Relaxed structures: R-3m PdCoO2(0001) on Fm-3m Al(111)

1 cell of PdCoO2(0001) on 1 of Al(111), with [11-20] along [10-1]; the film is strained by −0.1% and −0.1% in the plane and +0.3% along its normal. The learned potential PET-MAD placed the film on the substrate, for up to three pairs of terminations. DFT then relaxed up to 6 Å on each side of the interface, with the rest of the substrate held and the rest of the film rigid, and the same atoms of each slab alone.

The interface (6 Al, 2 Co, 4 O and 2 Pd atoms), relaxed in r2SCAN+rVV10:
14
Lattice="2.8127 0 0 -1.4063 2.4359 0 0 0 38.4" pbc="T T F"
Al 1.405 0.803 7.608
Al 0.002 1.62 9.927
Al 0 0 12.223
Al 1.406 0.812 14.52
Al -0.008 1.628 16.816
Al 2.807 0.002 19.109
Pd 1.403 0.811 20.988
O 1.413 0.799 23.121
Co 1.413 2.423 24.082
O 0.007 1.611 25.04
Pd 0.007 1.613 27.031
O 0.006 1.617 28.994
Co 1.411 0.807 29.981
O -1.401 2.431 30.849

The strained slab of R-3m PdCoO2(0001) alone (2 Co, 4 O and 2 Pd atoms), relaxed in r2SCAN+rVV10:
8
Lattice="2.8127 0 0 -1.4063 2.4359 0 0 0 23.04" pbc="T T F"
Pd 1.425 0.806 6.622
O 1.418 0.797 8.671
Co -1.395 2.421 9.63
O 0.011 1.609 10.593
Pd 0.01 1.61 12.592
O 0.009 1.614 14.555
Co 1.415 0.803 15.542
O -1.397 2.428 16.409

The interface (6 Al, 2 Co, 4 O and 2 Pd atoms), relaxed in r2SCAN+rVV10:
14
Lattice="2.8127 0 0 -1.4063 2.4359 0 0 0 38.4" pbc="T T F"
Al 1.405 0.803 7.553
Al 0.002 1.62 9.872
Al 0 0 12.168
Al 1.406 0.812 14.464
Al -0.011 1.633 16.776
Al 2.804 0.012 19.093
O -0.006 0.011 20.931
Co -0.006 1.636 21.956
O 1.401 0.823 22.906
Pd 1.402 0.822 24.913
O 1.401 0.822 26.904
Co 2.806 0.01 27.861
O -0.005 1.635 28.801
Pd 0.007 1.646 30.867

The strained slab of R-3m PdCoO2(0001) alone (2 Co, 4 O and 2 Pd atoms), relaxed in r2SCAN+rVV10:
8
Lattice="2.8127 0 0 -1.4063 2.4359 0 0 0 23.04" pbc="T T F"
O 0 0.007 6.599
Co 0 1.631 7.48
O 1.406 0.819 8.468
Pd 1.405 0.82 10.447
O 1.403 0.818 12.448
Co 2.808 0.006 13.405
O -0.003 1.631 14.345
Pd 0.009 1.642 16.411
